Relaxed point defects in Hf3Pd12Zn (P4/mmm)

Each is one defect in a periodic cell, named by the atoms that it adds and removes. Nearby atoms may have rearranged, and its site needn't be the most stable one. Unless it was free, the lattice is the bulk crystal's, which may come from another functional.

One interstitial C atom (CHf6Pd24Zn2), relaxed in r2SCAN with the lattice free:
33
Lattice="-3.9913 -3.9913 0 -3.9913 0 15.8353 0 0.0001 -31.6707" pbc="T T T"
Pd -4.032 -2.03 -21.748
Pd -2.028 -0.026 -21.748
Pd -4.022 -2.03 -17.794
Pd -2.028 -0.036 -17.794
Pd -6.019 -2.03 -15.809
Pd -4.023 -2.03 -13.835
Pd -2.028 -0.034 -13.835
Pd -6.019 -2.03 -11.862
Hf -4.024 -0.034 -11.881
Pd -3.983 -2.03 -9.853
Pd -2.028 -0.075 -9.853
C -6.019 -2.03 -9.772
Pd -6.019 -2.03 -7.818
Zn -4.024 -0.034 -7.762
Pd -4.015 -2.03 -5.913
Pd -2.028 -0.042 -5.913
Hf -4.024 -0.034 -4.041
Pd -6.019 -2.03 -3.939
Pd -4.025 -2.03 -1.959
Pd -2.028 -0.032 -1.959
Pd -6.019 -2.03 0.032
Hf -4.024 -0.034 -0.046
Pd -4.024 -2.03 2
Pd -2.028 -0.034 2
Pd -6.019 -2.03 3.983
Hf -4.024 -0.034 3.955
Pd -6.019 -3.984 5.983
Pd -4.065 -2.03 5.983
Pd -6.019 -2.03 7.951
Zn -4.024 -0.034 8.073
Hf -4.024 -0.034 11.794
Pd -6.019 -2.03 11.906
Hf -4.024 -0.034 15.789
